Relaxed crystal structures

RaAgO2 (P4/mmm), relaxed in r2SCAN:
{"group": "P4/mmm", "cell": {"a": 4.308, "c": 3.847}, "sites": [["Ra", "1d", 0.5, 0.5, 0.5], ["Ag", "1a", 0, 0, 0], ["O", "2f", 0, 0.5, 0]]}

Ba2Ag3O4Br2 (I4/mmm), relaxed in r2SCAN:
{"group": "I4/mmm", "cell": {"a": 5.984, "c": 13.865}, "sites": [["Ba", "4e", 0, 0, 0.3642], ["Ag", "4c", 0, 0.5, 0], ["Ag", "2a", 0, 0, 0], ["O", "8h", 0.2591, 0.2591, 0], ["Br", "4d", 0, 0.5, 0.25]]}

KAgO2 (P4/mmm), relaxed in r2SCAN:
{"group": "P4/mmm", "cell": {"a": 4.05, "c": 3.892}, "sites": [["K", "1d", 0.5, 0.5, 0.5], ["Ag", "1a", 0, 0, 0], ["O", "2f", 0, 0.5, 0]]}

BaAgO2 (P4/mmm), relaxed in PBEsol:
{"group": "P4/mmm", "cell": {"a": 4.232, "c": 3.635}, "sites": [["Ba", "1d", 0.5, 0.5, 0.5], ["Ag", "1a", 0, 0, 0], ["O", "2f", 0, 0.5, 0]]}
